Relaxed crystal structures

CsLaP4O12 (P21), relaxed in r2SCAN:
{"group": "P2_1", "cell": {"a": 7.262, "b": 9.338, "c": 8.882, "beta": 99.42}, "sites": [["Cs", "2a", 0.1733, 0, 0.1778], ["La", "2a", 0.2969, 0.8341, 0.6972], ["P", "2a", 0.1478, 0.4594, 0.5442], ["P", "2a", 0.1955, 0.4074, 0.2279], ["P", "2a", 0.4158, 0.6082, 0.0719], ["P", "2a", 0.4392, 0.2271, 0.6268], ["O", "2a", 0.0039, 0.8647, 0.8162], ["O", "2a", 0.0355, 0.8853, 0.4896], ["O", "2a", 0.1586, 0.5952, 0.6318], ["O", "2a", 0.2275, 0.4894, 0.3893], ["O", "2a", 0.2291, 0.5355, 0.1158], ["O", "2a", 0.293, 0.3521, 0.6404], ["O", "2a", 0.3444, 0.2973, 0.2317], ["O", "2a", 0.3456, 0.0865, 0.5932], ["O", "2a", 0.3558, 0.6795, 0.9238], ["O", "2a", 0.4237, 0.78, 0.4674], ["O", "2a", 0.427, 0.0038, 0.9102], ["O", "2a", 0.4563, 0.7319, 0.1982]]}

NaLaNb4O12 (Pm), relaxed in r2SCAN:
{"group": "Pm", "cell": {"a": 5.565, "b": 7.859, "c": 5.547, "beta": 88.42}, "sites": [["La", "1a", 0.015, 0, 0.01], ["Na", "1a", 0.5248, 0, 0.5117], ["Nb", "2c", 0.5102, 0.2606, 0.0111], ["Nb", "2c", 0.0118, 0.2597, 0.5084], ["O", "1a", 0.4619, 0, 0.0392], ["O", "1a", -0.003, 0, 0.4445], ["O", "1b", 0.5069, 0.5, 0.9493], ["O", "1b", -0.0245, 0.5, 0.543], ["O", "2c", 0.2083, 0.2645, 0.214], ["O", "2c", 0.7229, 0.2462, 0.2595], ["O", "2c", 0.2523, 0.2153, 0.7276], ["O", "2c", 0.7587, 0.2036, 0.7641]]}

LaAgNb4O12 (Pm), relaxed in r2SCAN:
{"group": "Pm", "cell": {"a": 5.575, "b": 7.88, "c": 5.561, "beta": 88.5}, "sites": [["La", "1a", 0.015, 0, 0.01], ["Ag", "1a", 0.5123, 0, 0.505], ["Nb", "2c", 0.5102, 0.2619, 0.0123], ["Nb", "2c", 0.0115, 0.2599, 0.5086], ["O", "1a", 0.4701, 0, 0.0386], ["O", "1a", -0.0088, 0, 0.4444], ["O", "1b", 0.5002, 0.5, 0.948], ["O", "1b", -0.0165, 0.5, 0.5413], ["O", "2c", 0.2101, 0.2621, 0.2148], ["O", "2c", 0.7266, 0.2537, 0.257], ["O", "2c", 0.2505, 0.2151, 0.7301], ["O", "2c", 0.7615, 0.2088, 0.7661]]}

LaAgNb4O12 (P1), relaxed in r2SCAN:
{"group": "P1", "cell": {"a": 5.512, "b": 7.994, "c": 5.522, "alpha": 89.13, "beta": 90.03, "gamma": 90.29}, "sites": [["La", "1a", 0.015, 0.002, 0.01], ["Ag", "1a", 0.5242, -0.002, 0.5035], ["Nb", "1a", 0.5173, 0.2692, -0.0031], ["Nb", "1a", 0.5169, 0.7408, 0.0348], ["Nb", "1a", 0.0195, 0.2684, 0.5007], ["Nb", "1a", 0.0199, 0.7456, 0.5253], ["O", "1a", 0.5489, 0.9851, 0.0394], ["O", "1a", 0.9789, 0.9857, 0.4569], ["O", "1a", 0.4886, 0.4941, 0.9548], ["O", "1a", 1.0521, 0.4936, 0.5295], ["O", "1a", 0.2659, 0.2267, 0.2395], ["O", "1a", 0.2146, 0.7504, 0.2075], ["O", "1a", 0.7816, 0.2588, 0.2301], ["O", "1a", 0.7271, 0.7112, 0.2905], ["O", "1a", 0.262, 0.1978, 0.7497], ["O", "1a", 0.2871, 0.791, 0.7267], ["O", "1a", 0.7713, 0.221, 0.7448], ["O", "1a", 0.8028, 0.7565, 0.7949]]}

KLaNb4O12 (Pm), relaxed in r2SCAN:
{"group": "Pm", "cell": {"a": 3.949, "b": 7.961, "c": 7.894, "beta": 89.9}, "sites": [["La", "1a", 0.03, 0, 0.008], ["K", "1a", 0.0224, 0, 0.5074], ["Nb", "2c", 0.5316, 0.2611, 0.2643], ["Nb", "2c", 0.5362, 0.2607, 0.7586], ["O", "1a", 0.5077, 0, 0.2375], ["O", "1a", 0.5072, 0, 0.7659], ["O", "1b", 0.5079, 0.5, 0.2469], ["O", "1b", 0.5079, 0.5, 0.7563], ["O", "2c", 0.5064, 0.2295, 1.0025], ["O", "2c", 0.5109, 0.2418, 0.5029], ["O", "2c", 1.0099, 0.2335, 0.2405], ["O", "2c", 1.0108, 0.234, 0.7648]]}

LaAgTa4O12 (Amm2), relaxed in r2SCAN:
{"group": "Amm2", "cell": {"a": 7.904, "b": 7.805, "c": 7.859}, "sites": [["Ag", "2a", 0, 0, 0], ["La", "2a", 0, 0, 0.49], ["Ta", "8f", 0.261, 0.2498, 0.7449], ["O", "4c", 0.2038, 0, 0.7479], ["O", "4c", 0.2689, 0, 0.2472], ["O", "4d", 0, 0.2155, 0.2493], ["O", "4e", 0.5, 0.2162, 0.7502], ["O", "8f", 0.2347, 0.2364, 0.4978]]}

NaLaNb4O12 (P2), relaxed in r2SCAN:
{"group": "P2", "cell": {"a": 7.803, "b": 7.812, "c": 7.907, "beta": 90.21}, "sites": [["Na", "1a", 0, 0, 0], ["Na", "1a", 0, 0.4824, 0], ["La", "1c", 0.5, 0.4931, 0], ["La", "1c", 0.5, 0.9953, 0], ["Nb", "2e", 0.2294, 0.7524, 0.2435], ["Nb", "2e", 0.2327, 0.2476, 0.7477], ["Nb", "2e", 0.2573, 0.747, 0.7233], ["Nb", "2e", 0.2596, 0.2529, 0.2746], ["O", "2e", 0.0028, 0.2367, 0.2066], ["O", "2e", 0.0064, 0.7899, 0.7333], ["O", "2e", 0.2169, 0.2859, 0.505], ["O", "2e", 0.2304, 0.5119, 0.2058], ["O", "2e", 0.2333, 0.7969, 0.0051], ["O", "2e", 0.2341, 0.5142, 0.7927], ["O", "2e", 0.2801, 0.7327, 0.4938], ["O", "2e", 0.2845, 0.0117, 0.7426], ["O", "2e", 0.285, 0.0142, 0.2611], ["O", "2e", 0.2945, 0.2425, 0.9966], ["O", "2e", 0.4979, 0.2965, 0.2635], ["O", "2e", 0.4979, 0.7425, 0.7963]]}

KLaNb4O12 (Pccm), relaxed in r2SCAN:
{"group": "Pccm", "cell": {"a": 7.911, "b": 8.048, "c": 7.82}, "sites": [["K", "2e", 0, 0, 0.25], ["La", "2f", 0.5, 0, 0.25], ["Nb", "4q", 0.2331, 0.2461, 0], ["Nb", "4q", 0.2612, 0.7211, 0], ["O", "4q", 0.0039, 0.7514, 0], ["O", "4q", 0.2579, 0.0068, 0], ["O", "4q", 0.2672, 0.4939, 0], ["O", "4q", 0.4968, 0.7792, 0], ["O", "8r", 0.2618, 0.2341, 0.2518]]}

LaAgNb4O12 (P2), relaxed in r2SCAN:
{"group": "P2", "cell": {"a": 7.839, "b": 7.806, "c": 7.93, "beta": 90.3}, "sites": [["Ag", "1a", 0, 0, 0], ["Ag", "1a", 0, 0.4929, 0], ["La", "1c", 0.5, 0.4876, 0], ["La", "1c", 0.5, 0.9878, 0], ["Nb", "2e", 0.2253, 0.7484, 0.2432], ["Nb", "2e", 0.2312, 0.24, 0.7518], ["Nb", "2e", 0.2616, 0.7409, 0.7185], ["Nb", "2e", 0.2632, 0.2471, 0.2785], ["O", "2e", 0.0046, 0.2293, 0.214], ["O", "2e", 0.0081, 0.7748, 0.7206], ["O", "2e", 0.2226, 0.2772, 0.5069], ["O", "2e", 0.2342, 0.5043, 0.2085], ["O", "2e", 0.2302, 0.7881, 0.0047], ["O", "2e", 0.2392, 0.5067, 0.7881], ["O", "2e", 0.2881, 0.726, 0.4912], ["O", "2e", 0.285, 0.0032, 0.7416], ["O", "2e", 0.2847, 0.0059, 0.2612], ["O", "2e", 0.2965, 0.2362, 0.9958], ["O", "2e", 0.4986, 0.2861, 0.2632], ["O", "2e", 0.4981, 0.7364, 0.7995]]}

LaAgNb4O12 (P2), relaxed in PBEsol:
{"group": "P2", "cell": {"a": 7.796, "b": 7.782, "c": 7.864, "beta": 90.33}, "sites": [["Ag", "1a", 0, 0, 0], ["Ag", "1a", 0, 0.4897, 0], ["La", "1c", 0.5, 0.4861, 0], ["La", "1c", 0.5, 0.9859, 0], ["Nb", "2e", 0.226, 0.7488, 0.2429], ["Nb", "2e", 0.2329, 0.2395, 0.751], ["Nb", "2e", 0.2608, 0.7411, 0.7206], ["Nb", "2e", 0.2629, 0.2464, 0.2756], ["O", "2e", 0.005, 0.2253, 0.2122], ["O", "2e", 0.0084, 0.7767, 0.7175], ["O", "2e", 0.2206, 0.2788, 0.5063], ["O", "2e", 0.2317, 0.5043, 0.2043], ["O", "2e", 0.2286, 0.7929, 0.0014], ["O", "2e", 0.2375, 0.5064, 0.791], ["O", "2e", 0.2888, 0.7246, 0.4905], ["O", "2e", 0.2898, 0.0034, 0.7389], ["O", "2e", 0.2887, 0.0051, 0.2627], ["O", "2e", 0.2993, 0.2347, 0.9975], ["O", "2e", 0.4999, 0.2899, 0.265], ["O", "2e", 0.4997, 0.7342, 0.8017]]}

LaAgNb4O12 (Pmc21), relaxed in r2SCAN:
{"group": "Pmc2_1", "cell": {"a": 16.062, "b": 5.504, "c": 5.522}, "sites": [["La", "2a", 0, 0.2381, 0.01], ["Ag", "2b", 0.5, 0.2717, 0.0382], ["Nb", "4c", 0.1404, 0.7466, 0.0111], ["Nb", "4c", 0.3794, 0.7617, 0.0446], ["O", "2a", 0, 0.8034, 0.014], ["O", "4c", 0.2498, 0.6991, 0.0149], ["O", "2b", 0.5, 0.8116, 0.0029], ["O", "4c", 0.1261, -0.0014, 0.2638], ["O", "4c", 0.1031, 0.4989, 0.2615], ["O", "4c", 0.3623, 0.034, 0.2319], ["O", "4c", 0.39, 0.5308, 0.2897]]}

LaAgNb4O12 (P2/c), relaxed in r2SCAN:
{"group": "P2/n", "cell": {"a": 7.828, "b": 7.829, "c": 15.844, "beta": 90.18}, "sites": [["Ag", "2e", 0.25, 0.9959, 0.25], ["Ag", "2e", 0.25, 0.4844, 0.25], ["La", "2f", 0.75, 0.4823, 0.25], ["La", "2f", 0.75, 0.9834, 0.25], ["Nb", "4g", 0.4777, 0.7437, 0.3724], ["Nb", "4g", 0.4834, 0.2337, 0.126], ["Nb", "4g", 0.5085, 0.7348, 0.1122], ["Nb", "4g", 0.5112, 0.2422, 0.3908], ["O", "4g", 0.2538, 0.2248, 0.3574], ["O", "4g", 0.2575, 0.7741, 0.1135], ["O", "4g", 0.47, 0.2695, 0.5042], ["O", "4g", 0.4691, 0.2809, 0.0031], ["O", "4g", 0.4835, 0.5011, 0.3549], ["O", "4g", 0.4835, 0.785, 0.2516], ["O", "4g", 0.4879, 0.503, 0.1454], ["O", "4g", 0.5369, 0, 0.1194], ["O", "4g", 0.5359, 0.0029, 0.3795], ["O", "4g", 0.5467, 0.2325, 0.2473], ["O", "4g", 0.7482, 0.2842, 0.3825], ["O", "4g", 0.7482, 0.7316, 0.1489]]}
